Relaxed point defects in YBi15O24 (Pm)

Each is one defect in a periodic cell, named by the atoms that it adds and removes. Nearby atoms may have rearranged, and its site needn't be the most stable one. Unless it was free, the lattice is the bulk crystal's, which may come from another functional.

One interstitial F atom (Bi30FO48Y2, charge +1), loosely relaxed in r2SCAN:
81
Lattice="7.8557 -7.6795 -0.0166 7.8557 7.6795 -0.0166 -0.1985 0 11.3082" pbc="T T T"
Y 0.055 0.015 0.026
Bi 12.116 0.41 0.008
Bi 4.304 0.023 0.143
Bi 8.254 3.899 0.072
Y 8.056 -0.324 0.186
Bi 8.277 -4.105 0.251
Bi 11.926 -3.632 0.293
Bi 4.07 -3.596 0.358
O 8.929 1.516 0.98
O 11.328 -1.629 1.141
O 6.15 -0.031 1.108
O 13.852 0.082 1.115
O 3.573 -1.498 1.405
O 8.566 -6.096 1.488
O 3.824 1.472 1.588
O 11.811 1.87 1.566
O 8.34 6.155 1.616
O 8.355 -1.62 1.883
O 10.073 3.921 1.981
O 10.168 -3.88 2.069
Bi 6.009 1.849 2.821
Bi 9.943 1.962 2.812
Bi 6.294 5.874 2.767
Bi 6.252 -1.913 2.939
Bi 6.108 -5.774 2.969
Bi 10.239 -1.98 3.009
Bi 2.099 -1.916 3.057
Bi 2.102 1.929 3.064
O 6.195 0.003 3.867
O 14.061 -0.004 3.862
O 7.862 2.352 3.961
O 12.355 -2.403 4.074
O 4.415 -2.279 4.205
O 7.895 -5.422 4.3
O 7.751 5.404 4.307
O 4.692 2.261 4.433
O 12.622 2.255 4.606
O 7.423 -2.295 4.687
O 10.064 3.787 4.783
O 10.054 -3.82 4.867
Bi 4.179 0.101 5.58
Bi 8.13 3.68 5.649
Bi 7.924 -0.253 5.701
Bi 0.087 -0.04 5.74
Bi 12.014 0.223 5.738
Bi 4.056 -3.609 5.825
Bi 4.123 3.991 5.789
Bi 8.207 -4.006 5.937
O 6.013 -0.116 6.692
O 13.902 0.016 6.691
O 3.362 -1.562 6.805
O 11.463 -1.618 6.932
O 8.41 -6.109 7.135
O 3.697 1.545 7.104
O 8.263 1.59 7.059
O 8.289 -1.58 7.381
O 11.554 1.418 7.443
O 8.205 6.167 7.356
O 9.962 3.822 7.592
O 10.045 -3.841 7.69
Bi 6.058 1.785 8.444
Bi 2.139 -1.937 8.543
Bi 6.233 5.805 8.529
Bi 5.938 -5.796 8.606
Bi 6.445 -1.791 8.619
Bi 2.171 1.909 8.615
Bi 9.705 2.014 8.616
Bi 10.283 -2.006 8.671
O 6.871 0.108 9.436
O 13.77 -0.015 9.538
O 7.603 2.9 9.511
O 12.222 -2.665 9.724
O 7.631 -5.626 10.065
O 4.456 1.607 10.094
O 7.744 -2.268 10.233
O 4.471 -1.649 10.181
O 12.469 2.394 10.229
O 7.646 5.699 10.16
O 9.983 3.956 10.472
O 9.951 -4.005 10.558
F 2.014 0.018 10.627

One interstitial F atom (Bi30FO48Y2, charge +3), loosely relaxed in r2SCAN:
81
Lattice="7.8557 -7.6795 -0.0166 7.8557 7.6795 -0.0166 -0.1985 0 11.3082" pbc="T T T"
Y 7.786 0 -0.004
Bi 12.129 0.027 -0.019
Bi 8.295 -3.985 0.054
Bi 8.306 3.589 0.147
Bi 4.085 -0.159 0.181
Bi 4.204 -3.918 0.262
Bi 11.916 -3.515 0.36
O 13.917 -0.072 1.069
O 5.951 -0.038 1.15
O 3.654 1.654 1.092
O 8.409 -5.895 1.257
O 11.283 -1.521 1.26
O 8.501 1.582 1.431
O 11.614 1.768 1.399
O 3.643 -1.604 1.575
O 8.2 -1.483 1.632
O 8.392 6.464 1.814
O 9.926 -3.765 1.933
O 9.88 3.899 2.036
Bi 6.431 5.883 2.719
Bi 6.125 -5.859 2.823
Bi 6.166 -1.804 2.839
Bi 9.805 -5.68 2.871
Bi 9.793 -1.891 2.946
Bi 6.193 1.933 2.927
Bi 10.023 1.979 2.93
Bi 2.1 -1.958 3.128
O 6.135 0.044 3.906
O 14.007 -0.042 3.855
O 7.897 -5.381 4.05
O 7.824 -2.239 4.221
O 7.82 2.281 4.274
O 12.506 2.311 4.335
O 7.897 5.364 4.287
O 4.607 2.335 4.383
O 12.761 -2.372 4.55
O 4.737 -2.09 4.748
O 9.993 -3.838 4.801
O 10.16 3.813 4.821
Bi 12.219 -0.289 5.631
Bi 0.223 -0.144 5.726
Bi 4.32 -0.095 5.653
Bi 8.038 0.028 5.653
Bi 3.996 3.856 5.738
Bi 8.062 -3.778 5.776
Bi 8.285 3.875 5.831
Bi 4.168 -3.943 5.862
O 14.052 -0.223 6.684
O 6.155 0.113 6.72
O 8.261 -1.703 6.928
O 11.572 -2.049 6.963
O 8.598 5.908 7.012
O 11.859 1.258 7.249
O 4.017 2.392 7.194
O 8.48 -6.379 7.256
O 8.504 1.301 7.376
O 3.824 -1.159 7.507
O 10.191 3.693 7.578
O 9.382 -3.85 7.725
Bi 6.169 -5.927 8.346
Bi 6.551 1.912 8.384
Bi 9.68 -1.953 8.558
Bi 5.844 -1.626 8.593
Bi 2.129 -2.033 8.725
Bi 10.344 1.91 8.696
Bi 2.085 2.01 8.682
Bi 6.035 5.674 8.801
O 13.965 0.021 9.527
O 5.83 0.283 9.571
O 12.498 2.647 9.777
O 7.924 -5.579 9.862
O 7.829 -1.79 9.881
O 7.997 1.928 10.024
F 5.594 3.29 10.137
O 7.737 5.544 10.111
O 12.282 -1.996 10.191
O 4.456 -1.899 10.306
O 10.015 -3.76 10.411
O 2.12 -0.106 10.357
O 10.026 3.733 10.522
Y -0.014 -0.016 11.211

One interstitial F atom (Bi30FO48Y2, atomic moments summing to 0.9 μB), loosely relaxed in r2SCAN:
81
Lattice="7.8557 -7.6795 -0.0166 7.8557 7.6795 -0.0166 -0.1985 0 11.3082" pbc="T T T"
Bi 4.121 -3.988 0.113
Bi 12.087 -0.153 0.097
Bi 4.143 -0.143 0.083
Bi 8.235 4.059 0.146
Bi 8.191 -3.672 0.164
Bi 4.053 3.709 0.219
O 13.935 -0.059 1.13
O 5.965 0.048 1.064
O 3.507 1.646 1.209
O 8.806 6.132 1.167
O 8.501 -1.618 1.322
O 11.423 1.544 1.276
O 8.353 -6.215 1.604
O 3.852 -1.576 1.631
O 11.604 -1.611 1.555
O 8.314 1.416 1.658
O 9.958 -3.846 2.001
O 9.988 3.804 1.992
Bi 6.003 -1.883 2.803
Bi 6.295 1.825 2.78
Bi 6.27 -5.866 2.851
Bi 2.096 -1.974 2.949
Bi 2.103 1.922 2.926
Bi 6.008 5.765 2.9
Bi 9.829 -1.951 2.952
Bi 9.938 1.922 2.951
O 6.215 -0.029 3.808
O 14.051 -0.043 3.858
O 7.792 -2.418 4.107
O 7.825 5.29 4.091
O 7.843 -5.472 4.301
O 7.853 2.236 4.267
O 4.63 -2.269 4.408
O 4.689 2.199 4.406
O 12.555 2.21 4.386
O 12.525 -2.274 4.483
O 10.086 -3.834 4.807
O 10.104 3.803 4.812
Bi 4.226 -0.019 5.581
Bi 12.061 -0.029 5.629
Bi 8.175 -3.779 5.741
Bi 0.14 0.05 5.74
Bi 7.985 0.081 5.689
Bi 4.134 -3.965 5.808
Bi 4.097 3.672 5.828
Bi 8.197 3.906 5.751
O 6.071 0.043 6.627
O 13.932 0.007 6.659
O 3.551 1.601 6.937
O 8.419 -1.625 7.013
O 11.493 1.646 6.953
O 8.408 6.026 7.045
O 8.315 1.569 7.226
O 8.302 -6.203 7.319
O 3.782 -1.364 7.312
O 11.637 -1.353 7.359
O 9.961 -3.872 7.62
O 10.051 3.911 7.613
Bi 6.227 -5.779 8.497
Bi 5.88 -1.834 8.494
Bi 6.18 1.928 8.511
Bi 5.856 5.865 8.511
Bi 9.882 -1.971 8.588
Bi 2.106 -1.911 8.59
Bi 2.272 1.969 8.629
Bi 10.107 2.01 8.589
O 5.967 0.048 9.472
O 13.904 0.048 9.452
O 4.356 2.579 9.719
O 12.228 2.281 9.839
O 4.414 -2.307 10.023
O 7.545 -2.12 9.995
O 7.56 5.604 10.007
O 7.638 -5.558 10.101
O 12.246 -2.056 10.147
O 7.549 2.187 10.123
F 9.707 0.015 10.392
O 9.897 3.891 10.439
O 9.87 -3.795 10.489
Y 7.653 0.044 11.225
Y 7.646 -7.632 11.255

One interstitial F atom (Bi30FO48Y2, charge +2, atomic moments summing to 0.9 μB), loosely relaxed in r2SCAN:
81
Lattice="7.8557 -7.6795 -0.0166 7.8557 7.6795 -0.0166 -0.1985 0 11.3082" pbc="T T T"
Y 7.805 -0.02 0.002
Bi 12.103 0.034 0.007
Bi 8.288 -3.973 0.075
Bi 4.1 -0.043 0.113
Bi 4.242 -3.854 0.209
Bi 8.325 3.572 0.161
Bi 11.914 -3.528 0.415
O 13.901 -0.086 1.066
O 6.013 0.01 1.212
O 8.423 -5.923 1.268
O 11.26 -1.519 1.275
O 3.617 1.682 1.333
O 8.559 1.556 1.412
O 11.638 1.73 1.433
O 3.641 -1.573 1.476
O 8.199 -1.525 1.622
O 8.39 6.441 1.785
O 9.913 -3.759 1.976
O 9.913 3.898 2.026
Bi 6.443 5.891 2.714
Bi 6.114 -5.832 2.833
Bi 6.145 -1.754 2.806
Bi 6.159 1.939 2.905
Bi 1.982 1.978 2.881
Bi 10.056 1.98 2.93
Bi 9.776 -1.886 2.969
Bi 2.145 -1.933 3.066
O 14.007 -0.03 3.846
O 6.113 0.069 3.921
O 7.826 -5.326 4.103
O 7.793 -2.194 4.228
O 7.782 2.312 4.278
O 12.459 2.32 4.314
O 7.913 5.414 4.288
O 4.552 2.334 4.356
O 12.767 -2.389 4.559
O 4.694 -2.063 4.73
O 9.973 -3.781 4.821
O 10.162 3.852 4.805
Bi 12.222 -0.31 5.634
Bi 8.04 0.071 5.627
Bi 0.235 -0.124 5.705
Bi 4.313 -0.061 5.664
Bi 3.983 3.846 5.738
Bi 4.164 -3.915 5.845
Bi 8.034 -3.746 5.769
Bi 8.297 3.911 5.823
O 14.065 -0.239 6.665
O 6.166 0.137 6.693
O 8.319 -1.643 6.925
O 11.594 -2.062 6.984
O 8.657 5.94 6.986
O 3.998 2.356 7.165
O 8.453 -6.376 7.271
O 11.865 1.212 7.261
O 8.504 1.354 7.347
O 3.862 -1.129 7.537
O 10.243 3.691 7.553
O 9.373 -3.842 7.739
Bi 6.164 -5.945 8.326
Bi 6.563 1.884 8.384
Bi 9.689 -1.956 8.567
Bi 5.868 -1.704 8.568
Bi 2.158 -2.004 8.747
Bi 10.357 1.921 8.689
Bi 2.045 1.999 8.709
Bi 6.017 5.651 8.815
O 13.974 0.002 9.507
O 5.975 0.191 9.53
O 12.491 2.593 9.781
O 7.898 -5.558 9.862
O 7.845 -1.895 9.912
O 8.006 1.928 10.026
O 7.701 5.493 10.13
O 4.469 -2.027 10.21
O 12.293 -2.03 10.219
F 5.489 3.142 10.208
O 2.003 -0.113 10.271
O 10.024 -3.809 10.463
O 10.036 3.734 10.519
Y -0.036 -0.019 11.203

Pb in place of one Bi atom (Bi29O48PbY2, charge -1), loosely relaxed in r2SCAN:
80
Lattice="7.8557 -7.6795 -0.0166 7.8557 7.6795 -0.0166 -0.1985 0 11.3082" pbc="T T T"
Y 7.833 -7.581 -0.013
Bi 4.154 -0.25 0.079
Bi 12.016 -0.246 0.095
Bi 4.212 -4.052 0.173
Bi 8.308 -3.513 0.179
Bi 4.181 3.631 0.171
Bi 8.329 4.108 0.2
O 5.98 0.032 1.031
O 13.851 0.016 1.044
O 3.334 1.534 1.148
O 8.766 -1.515 1.236
O 11.416 1.569 1.256
O 8.771 6.15 1.25
O 8.413 1.489 1.563
O 8.244 -6.226 1.715
O 3.867 -1.591 1.706
O 11.724 -1.619 1.699
O 9.932 -3.852 2.042
O 9.979 3.832 2.045
Pb 6.216 1.938 2.821
Bi 6.249 -5.869 2.889
Bi 6.003 -1.873 2.854
Bi 2.119 1.892 2.906
Bi 10.002 1.887 2.88
Bi 6.013 5.734 2.864
Bi 2.092 -1.972 3.033
Bi 9.929 -1.972 3.01
O 14.042 -0.079 3.837
O 6.15 -0.048 3.881
O 7.825 -2.402 4.096
O 7.835 5.255 4.106
O 7.708 -5.463 4.442
O 4.678 -2.398 4.431
O 12.556 -2.402 4.446
O 12.437 2.093 4.419
O 4.464 2.081 4.451
O 7.804 2.197 4.475
O 10.07 -3.806 4.872
O 10.11 3.874 4.872
Bi 4.253 -0.044 5.607
Bi 7.983 0.179 5.617
Bi 12.105 -0.091 5.66
Bi 0.176 0.15 5.731
Bi 4.127 -4.05 5.843
Bi 8.165 -3.687 5.785
Bi 8.193 3.933 5.776
Bi 4.081 3.608 5.864
O 6.105 0.111 6.647
O 13.979 0.06 6.651
O 8.579 -1.626 6.952
O 3.501 1.54 6.987
O 11.377 1.551 6.953
O 8.58 6.085 7.008
O 8.332 1.465 7.346
O 8.329 -6.197 7.373
O 3.921 -1.47 7.39
O 11.772 -1.45 7.405
O 10.001 -3.844 7.714
O 10.018 3.83 7.711
Bi 6.303 -5.793 8.512
Bi 5.942 -1.845 8.539
Bi 6.307 1.893 8.458
Bi 2.131 -1.922 8.6
Bi 9.942 -1.907 8.569
Bi 5.973 5.805 8.598
Bi 2.311 1.974 8.712
Bi 10.154 1.96 8.672
O 13.907 0.038 9.474
O 6.03 0.058 9.455
O 4.376 2.44 9.75
O 12.237 2.391 9.763
O 7.761 -1.97 9.966
O 7.775 5.688 9.993
O 7.662 -5.522 10.145
O 7.662 2.173 10.093
O 4.703 -2.286 10.239
O 12.584 -2.275 10.287
O 9.978 -3.689 10.504
O 9.998 3.931 10.519
Y 7.617 0.123 11.268

Pb in place of one Bi atom (Bi29O48PbY2, charge +1), loosely relaxed in r2SCAN:
80
Lattice="7.8557 -7.6795 -0.0166 7.8557 7.6795 -0.0166 -0.1985 0 11.3082" pbc="T T T"
Y 15.613 -0.078 -0.033
Bi 4.193 0.064 -0.008
Bi 8.345 3.746 0.104
Bi 8.298 -4.164 0.199
Bi 11.934 0.127 0.208
Bi 4.183 3.95 0.179
Bi 4.193 -3.616 0.282
O 9.202 1.608 0.732
O 13.808 -0.035 1.106
O 6 0.199 1.065
O 11.268 -1.691 1.194
O 8.639 -6.078 1.268
O 3.588 -1.511 1.354
O 3.818 1.675 1.596
O 8.38 6.184 1.61
O 8.351 -1.076 1.872
O 10.05 3.86 1.975
O 9.742 -3.797 2.103
O 11.631 1.231 2.092
O 7.187 3.023 2.575
Bi 9.69 1.921 2.744
Pb 5.632 1.705 2.755
Bi 6.388 -1.844 2.931
Bi 13.768 1.766 2.946
Bi 6.302 5.651 2.875
Bi 2.144 -1.925 2.953
Bi 10.054 -1.888 2.977
Bi 9.831 -5.675 3.072
O 14.027 -0.094 3.905
O 6.197 0.012 3.925
O 7.796 -5.431 4.248
O 12.413 -2.462 4.205
O 4.696 -2.347 4.405
O 7.812 -2.277 4.447
O 4.421 2.129 4.436
O 7.811 5.429 4.376
O 12.599 2.142 4.691
O 10.048 -3.916 4.903
O 10.076 3.855 4.891
Bi 0.108 -0.003 5.596
Bi 8.048 -0.184 5.736
Bi 4.257 -0.126 5.758
Bi 12.095 0.054 5.775
Bi 4.124 3.854 5.788
Bi 8.186 -3.981 5.909
Bi 4.137 -3.771 5.869
Bi 8.289 4.014 5.999
O 6.166 -0.151 6.731
O 14.014 -0.061 6.71
O 8.581 -6.129 7.036
O 8.525 5.946 7.013
O 8.547 1.513 7.075
O 8.502 -1.665 7.168
O 11.71 -1.655 7.19
O 3.808 -1.675 7.261
O 3.862 1.401 7.297
O 11.687 1.413 7.438
O 10.03 -3.897 7.716
O 9.881 3.819 7.725
Bi 5.967 1.922 8.465
Bi 6 5.826 8.539
Bi 5.936 -5.786 8.636
Bi 6.172 -1.832 8.644
Bi 2.203 1.876 8.637
Bi 2.123 -1.957 8.703
Bi 10.093 -2.018 8.686
Bi 9.899 1.905 8.663
O 13.781 -0.005 9.52
O 5.968 0.085 9.518
O 7.669 2.184 9.877
O 7.737 -5.707 9.997
O 12.292 -2.239 9.99
O 4.496 2.426 9.951
O 7.767 5.671 9.974
O 7.841 -1.875 10.061
O 4.624 -2.092 10.236
O 12.523 2.403 10.254
O 10.062 3.997 10.42
O 9.962 -3.954 10.519
Y 7.659 0.019 11.258

Pb in place of one Bi atom (Bi29O48PbY2, atomic moments summing to 0.8 μB), relaxed in r2SCAN:
80
Lattice="7.8557 -7.6795 -0.0166 7.8557 7.6795 -0.0166 -0.1985 0 11.3082" pbc="T T T"
Y 7.817 -7.515 -0.003
Y 7.805 0.161 -0.016
Bi 4.151 -0.288 0.119
Bi 11.998 -0.265 0.073
Bi 4.2 -4.097 0.188
Bi 8.345 -3.497 0.174
Bi 4.199 3.598 0.15
Bi 8.336 4.157 0.187
O 13.809 0.101 1.039
O 5.959 0.113 1.082
O 3.275 1.537 1.085
O 11.15 1.526 1.143
O 8.747 -1.462 1.263
O 8.735 6.196 1.265
O 8.209 -6.154 1.723
O 11.728 -1.607 1.7
O 8.208 1.603 1.682
O 3.868 -1.554 1.804
O 9.945 -3.827 2.011
O 9.949 3.864 2.049
Bi 6.229 -5.846 2.866
Bi 5.992 -1.902 2.905
Pb 6.27 1.839 2.876
Bi 2.16 1.911 2.875
Bi 9.993 1.941 2.93
Bi 5.969 5.76 2.851
Bi 9.914 -1.959 3.013
Bi 2.02 -1.941 3.049
O 14.006 -0.056 3.821
O 6.182 -0.075 3.922
O 7.85 -2.426 4.082
O 4.402 2.234 4.1
O 7.801 5.262 4.099
O 12.241 2.144 4.247
O 7.552 -5.458 4.529
O 12.543 -2.336 4.474
O 7.726 2.209 4.534
O 4.791 -2.382 4.597
O 10.057 -3.849 4.844
O 10.068 3.888 4.876
Bi 4.276 -0.257 5.69
Bi 12.097 -0.178 5.659
Bi 0.144 0.2 5.691
Bi 8.008 0.175 5.675
Bi 8.168 -3.674 5.807
Bi 11.934 3.534 5.824
Bi 4.089 3.582 5.776
Bi 8.163 4 5.811
O 13.969 0.064 6.646
O 6.128 0.061 6.694
O 3.506 1.517 6.883
O 8.616 -1.632 6.953
O 11.34 1.488 6.96
O 8.615 6.098 6.966
O 8.32 -6.176 7.355
O 11.819 -1.557 7.356
O 3.959 -1.52 7.434
O 8.327 1.455 7.39
O 10.042 -3.858 7.678
O 9.979 3.819 7.718
Bi 6.299 -5.784 8.503
Bi 6.302 1.882 8.479
Bi 2.078 -1.936 8.618
Bi 5.995 -1.869 8.629
Bi 9.978 -1.94 8.573
Bi 2.332 1.941 8.634
Bi 5.998 5.815 8.594
Bi 10.134 1.946 8.683
O 13.903 0.049 9.475
O 6.026 0.054 9.511
O 4.388 2.428 9.723
O 12.246 2.402 9.762
O 7.85 -1.905 9.97
O 7.846 5.74 9.963
O 7.677 -5.498 10.125
O 7.681 2.179 10.113
O 12.648 -2.286 10.304
O 4.838 -2.31 10.382
O 10.01 -3.661 10.485
O 10.015 4.006 10.52

One Y vacancy (Bi30O48Y, net moment 1 μB), relaxed in r2SCAN:
79
Lattice="7.8557 -7.6795 -0.0166 7.8557 7.6795 -0.0166 15.5129 0 11.2749" pbc="T T T"
Bi 8.3 -3.541 0.047
Bi 12.391 0.01 -0.001
Bi 8.285 3.528 0.035
Bi 12.101 -3.779 0.173
Bi 4.06 -0.003 0.212
Bi 12.091 3.729 0.188
O 5.994 -0.032 1.037
O 8.723 -1.553 1.194
O 8.649 1.556 1.224
O 9.196 -7.126 1.335
O 14.002 0.013 1.252
O 11.664 1.584 1.503
O 11.705 -6.093 1.624
O 11.731 -1.58 1.571
O 11.597 6.168 1.678
O 9.989 -3.884 2.057
O 9.97 3.868 2.087
O 16.588 -0.345 2.171
Bi 5.929 -1.868 2.825
Bi 10.036 -1.92 2.817
Bi 13.908 -1.813 2.766
Bi 5.963 1.848 2.848
Bi 13.909 1.818 2.818
Bi 10.024 1.889 2.807
Bi 10.222 -5.652 3.168
Bi 18.076 -2.095 3.26
O 5.908 -0.017 3.818
O 13.876 -0.016 3.867
O 12.206 -5.279 4.173
O 12.233 5.215 4.204
O 12.412 -2.269 4.316
O 15.567 -2.291 4.261
O 12.352 2.203 4.292
O 15.53 2.251 4.274
O 15.406 5.39 4.257
O 15.343 -5.437 4.386
O 17.845 -3.916 4.898
O 17.85 3.851 4.862
Bi 12.06 -0.062 5.502
Bi 7.891 0.03 5.586
Bi 15.793 -0.002 5.628
Bi 15.88 -3.83 5.729
Bi 15.887 3.886 5.683
Bi 11.873 -3.706 5.834
Bi 19.791 -0.034 5.907
Bi 11.865 3.594 5.872
O 13.885 -0.03 6.564
O 21.773 -0.02 6.6
O 11.446 1.572 6.937
O 11.506 -1.662 6.965
O 16.316 6.078 6.962
O 16.256 -6.156 7.072
O 16.335 -1.566 7.082
O 16.211 1.462 7.215
O 19.545 -1.56 7.341
O 19.515 1.491 7.334
O 17.896 -3.882 7.695
O 17.864 3.812 7.674
Bi 17.785 5.765 8.426
Bi 17.789 -5.825 8.462
Bi 13.991 -1.881 8.531
Bi 21.569 -1.917 8.504
Bi 14.043 1.834 8.52
Bi 21.581 1.865 8.485
Bi 17.636 -2.053 8.7
Bi 17.627 2.015 8.734
O 21.632 -0.02 9.397
O 14.121 -0.021 9.471
O 23.506 4.926 9.545
O 23.507 -4.954 9.578
O 23.449 -1.979 9.924
O 23.439 1.956 9.926
O 20.281 -2.349 10.124
O 20.291 2.31 10.119
O 20.457 5.429 10.133
O 20.482 -5.474 10.183
O 25.743 -3.703 10.485
O 25.737 3.647 10.494
Y 23.283 -0.011 11.138
